Relaxed structures from a DFT study of these cases:
- MoO2Cl2 adsorbed on bare TiC(100)
- the reaction MoO2Cl2 → MoO2Cl* + Cl* on bare TiC(100)
- the reaction MoO2Cl2 → MoOCl2* + O* on bare TiC(100)

They can include metastable forms and reference structures, such as a clean host or a free molecule. Learned potentials proposed many of the starting structures, and made any amorphous part.

A slab (C52Cl2MoO2Ti52), relaxed in r2SCAN+rVV10 with the first 52 atoms held:
109
Lattice="11.0156 0 0 0 11.0156 0 0 0 25" pbc="T T F"
C 0 0 6
Ti 2.118 0.424 6
C 4.237 0.847 6
Ti 6.355 1.271 6
C 8.474 1.695 6
Ti 10.592 2.118 6
C 1.695 2.542 6
Ti 3.813 2.966 6
C 5.932 3.389 6
Ti 8.05 3.813 6
C 10.168 4.237 6
Ti 1.271 4.66 6
C 3.389 5.084 6
Ti 5.508 5.508 6
C 7.626 5.932 6
Ti 9.745 6.355 6
C 0.847 6.779 6
Ti 2.966 7.203 6
C 5.084 7.626 6
Ti 7.203 8.05 6
C 9.321 8.474 6
Ti 0.424 8.897 6
C 2.542 9.321 6
Ti 4.66 9.745 6
C 6.779 10.168 6
Ti 8.897 10.592 6
Ti 0 0 8.16
C 2.118 0.424 8.16
Ti 4.237 0.847 8.16
C 6.355 1.271 8.16
Ti 8.474 1.695 8.16
C 10.592 2.118 8.16
Ti 1.695 2.542 8.16
C 3.813 2.966 8.16
Ti 5.932 3.389 8.16
C 8.05 3.813 8.16
Ti 10.168 4.237 8.16
C 1.271 4.66 8.16
Ti 3.389 5.084 8.16
C 5.508 5.508 8.16
Ti 7.626 5.932 8.16
C 9.745 6.355 8.16
Ti 0.847 6.779 8.16
C 2.966 7.203 8.16
Ti 5.084 7.626 8.16
C 7.203 8.05 8.16
Ti 9.321 8.474 8.16
C 0.424 8.897 8.16
Ti 2.542 9.321 8.16
C 4.66 9.745 8.16
Ti 6.779 10.168 8.16
C 8.897 10.592 8.16
Ti 2.116 0.424 10.295
C 4.233 0.846 10.312
Ti 6.366 1.262 10.32
C 8.476 1.688 10.344
Ti 10.585 2.104 10.326
C 1.698 2.542 10.31
Ti 3.811 2.967 10.286
C 5.93 3.392 10.309
Ti 8.051 3.812 10.292
C 10.168 4.242 10.31
Ti 1.273 4.665 10.286
C 3.39 5.085 10.308
Ti 5.506 5.504 10.285
C 7.629 5.926 10.312
Ti 9.745 6.356 10.296
C 0.847 6.776 10.311
Ti 2.969 7.201 10.286
C 5.08 7.624 10.309
Ti 7.214 8.062 10.326
C 9.319 8.485 10.338
Ti 0.406 8.91 10.336
C 2.547 9.323 10.314
Ti 4.66 9.744 10.293
C 6.786 10.168 10.344
Ti 8.903 10.588 10.329
C 11.004 11.013 10.338
Ti 4.226 0.865 12.389
Ti 1.704 2.567 12.386
Ti 5.91 3.396 12.385
Ti 10.187 4.245 12.388
Ti 3.391 5.085 12.391
Ti 7.608 5.917 12.389
Ti 0.87 6.773 12.388
Ti 5.08 7.604 12.385
Ti 2.553 9.304 12.39
C 2.147 0.435 12.494
C 6.319 1.299 12.47
Ti 8.445 1.805 12.505
C 10.633 2.171 12.465
C 3.814 2.973 12.484
C 8.041 3.826 12.482
C 1.283 4.662 12.483
C 5.5 5.501 12.484
C 9.752 6.327 12.495
C 2.973 7.191 12.487
C 7.163 7.994 12.465
C 0.488 8.85 12.469
C 4.646 9.738 12.484
Ti 6.666 10.151 12.505
Ti 0.116 0.038 12.559
Ti 9.333 8.352 12.558
C 8.879 10.604 12.583
Mo 9.109 10.451 14.448
O 9.296 8.673 14.537
O 10.823 10.958 14.537
Cl 8.515 1.759 15.051
Cl 6.735 10.113 15.052

A slab (C52Cl2MoO2Ti52), relaxed in r2SCAN+rVV10 with the first 52 atoms held:
109
Lattice="11.0156 0 0 0 11.0156 0 0 0 25" pbc="T T F"
C 0 0 6
Ti 2.118 0.424 6
C 4.237 0.847 6
Ti 6.355 1.271 6
C 8.474 1.695 6
Ti 10.592 2.118 6
C 1.695 2.542 6
Ti 3.813 2.966 6
C 5.932 3.389 6
Ti 8.05 3.813 6
C 10.168 4.237 6
Ti 1.271 4.66 6
C 3.389 5.084 6
Ti 5.508 5.508 6
C 7.626 5.932 6
Ti 9.745 6.355 6
C 0.847 6.779 6
Ti 2.966 7.203 6
C 5.084 7.626 6
Ti 7.203 8.05 6
C 9.321 8.474 6
Ti 0.424 8.897 6
C 2.542 9.321 6
Ti 4.66 9.745 6
C 6.779 10.168 6
Ti 8.897 10.592 6
Ti 0 0 8.16
C 2.118 0.424 8.16
Ti 4.237 0.847 8.16
C 6.355 1.271 8.16
Ti 8.474 1.695 8.16
C 10.592 2.118 8.16
Ti 1.695 2.542 8.16
C 3.813 2.966 8.16
Ti 5.932 3.389 8.16
C 8.05 3.813 8.16
Ti 10.168 4.237 8.16
C 1.271 4.66 8.16
Ti 3.389 5.084 8.16
C 5.508 5.508 8.16
Ti 7.626 5.932 8.16
C 9.745 6.355 8.16
Ti 0.847 6.779 8.16
C 2.966 7.203 8.16
Ti 5.084 7.626 8.16
C 7.203 8.05 8.16
Ti 9.321 8.474 8.16
C 0.424 8.897 8.16
Ti 2.542 9.321 8.16
C 4.66 9.745 8.16
Ti 6.779 10.168 8.16
C 8.897 10.592 8.16
C 0.002 0.001 10.309
Ti 2.115 0.426 10.286
C 4.234 0.851 10.309
Ti 6.355 1.271 10.293
C 8.473 1.699 10.311
Ti 10.593 2.121 10.287
C 1.695 2.542 10.308
Ti 3.812 2.962 10.286
C 5.935 3.385 10.313
Ti 8.05 3.815 10.295
C 10.169 4.233 10.31
Ti 1.275 4.659 10.287
C 3.386 5.084 10.311
Ti 5.52 5.525 10.335
C 7.624 5.943 10.338
Ti 9.73 6.362 10.326
C 0.853 6.779 10.31
Ti 2.967 7.202 10.295
C 5.095 7.629 10.338
Ti 7.199 8.045 10.328
C 9.314 8.471 10.344
Ti 0.423 8.897 10.292
C 2.537 9.318 10.312
Ti 4.672 9.733 10.326
C 6.779 10.161 10.344
Ti 8.888 10.581 10.32
Ti 0.006 0.022 12.385
Ti 4.214 0.852 12.385
Ti 8.491 1.706 12.389
Ti 1.696 2.541 12.391
Ti 5.915 3.379 12.39
Ti 10.193 4.228 12.387
Ti 3.384 5.062 12.388
Ti 0.856 6.76 12.388
Ti 2.528 9.339 12.389
C 2.112 0.431 12.484
C 6.349 1.286 12.484
C 10.599 2.117 12.484
C 3.802 2.958 12.486
C 8.061 3.785 12.494
C 1.273 4.649 12.484
C 5.461 5.444 12.469
C 9.797 6.314 12.465
C 2.938 7.196 12.494
Ti 9.431 8.502 12.505
C 0.438 8.906 12.482
C 4.605 9.784 12.465
Ti 6.761 10.281 12.505
C 8.925 10.628 12.47
Ti 7.664 5.816 12.558
Ti 4.963 7.615 12.557
C 7.214 8.068 12.583
Mo 7.06 7.838 14.448
O 7.568 6.124 14.537
O 5.283 7.65 14.537
Cl 9.385 8.432 15.05
Cl 6.722 10.211 15.051

A slab (C52Cl2MoO2Ti52), relaxed in r2SCAN+rVV10 with the first 52 atoms held:
109
Lattice="11.0156 0 0 0 11.0156 0 0 0 25" pbc="T T F"
C 0 0 6
Ti 2.118 0.424 6
C 4.237 0.847 6
Ti 6.355 1.271 6
C 8.474 1.695 6
Ti 10.592 2.118 6
C 1.695 2.542 6
Ti 3.813 2.966 6
C 5.932 3.389 6
Ti 8.05 3.813 6
C 10.168 4.237 6
Ti 1.271 4.66 6
C 3.389 5.084 6
Ti 5.508 5.508 6
C 7.626 5.932 6
Ti 9.745 6.355 6
C 0.847 6.779 6
Ti 2.966 7.203 6
C 5.084 7.626 6
Ti 7.203 8.05 6
C 9.321 8.474 6
Ti 0.424 8.897 6
C 2.542 9.321 6
Ti 4.66 9.745 6
C 6.779 10.168 6
Ti 8.897 10.592 6
Ti 0 0 8.16
C 2.118 0.424 8.16
Ti 4.237 0.847 8.16
C 6.355 1.271 8.16
Ti 8.474 1.695 8.16
C 10.592 2.118 8.16
Ti 1.695 2.542 8.16
C 3.813 2.966 8.16
Ti 5.932 3.389 8.16
C 8.05 3.813 8.16
Ti 10.168 4.237 8.16
C 1.271 4.66 8.16
Ti 3.389 5.084 8.16
C 5.508 5.508 8.16
Ti 7.626 5.932 8.16
C 9.745 6.355 8.16
Ti 0.847 6.779 8.16
C 2.966 7.203 8.16
Ti 5.084 7.626 8.16
C 7.203 8.05 8.16
Ti 9.321 8.474 8.16
C 0.424 8.897 8.16
Ti 2.542 9.321 8.16
C 4.66 9.745 8.16
Ti 6.779 10.168 8.16
C 8.897 10.592 8.16
C 0.004 0 10.31
Ti 2.116 0.425 10.287
C 4.236 0.849 10.309
Ti 6.356 1.27 10.292
C 8.474 1.7 10.31
Ti 10.594 2.123 10.287
C 1.695 2.542 10.308
Ti 3.811 2.962 10.286
C 5.934 3.384 10.312
Ti 8.05 3.814 10.295
C 10.168 4.234 10.311
Ti 1.275 4.659 10.286
C 3.385 5.081 10.309
Ti 5.52 5.519 10.326
C 7.624 5.943 10.338
Ti 9.727 6.368 10.335
C 0.852 6.782 10.313
Ti 2.966 7.202 10.292
C 5.091 7.626 10.344
Ti 7.208 8.046 10.329
C 9.31 8.471 10.338
Ti 0.422 8.898 10.295
C 2.538 9.32 10.311
Ti 4.671 9.736 10.32
C 6.782 10.161 10.344
Ti 8.89 10.578 10.326
Ti 0.009 0.025 12.387
Ti 4.215 0.854 12.385
Ti 8.492 1.704 12.388
Ti 1.696 2.543 12.391
Ti 5.914 3.375 12.389
Ti 10.19 4.231 12.388
Ti 3.385 5.061 12.385
Ti 0.858 6.762 12.39
Ti 2.531 9.338 12.389
C 2.12 0.431 12.485
C 6.347 1.285 12.482
C 10.604 2.121 12.484
C 3.805 2.959 12.484
C 8.057 3.785 12.494
C 1.278 4.649 12.486
C 5.469 5.453 12.465
C 9.809 6.309 12.469
C 2.951 7.196 12.484
Ti 4.971 7.609 12.505
C 0.452 8.908 12.494
C 4.624 9.773 12.47
Ti 6.751 10.278 12.505
C 8.938 10.645 12.464
Ti 7.637 5.81 12.558
C 7.185 8.061 12.583
Ti 9.437 8.511 12.557
Mo 7.415 7.908 14.448
O 7.602 6.13 14.537
O 9.129 8.416 14.537
Cl 5.04 7.57 15.051
Cl 6.821 10.232 15.051
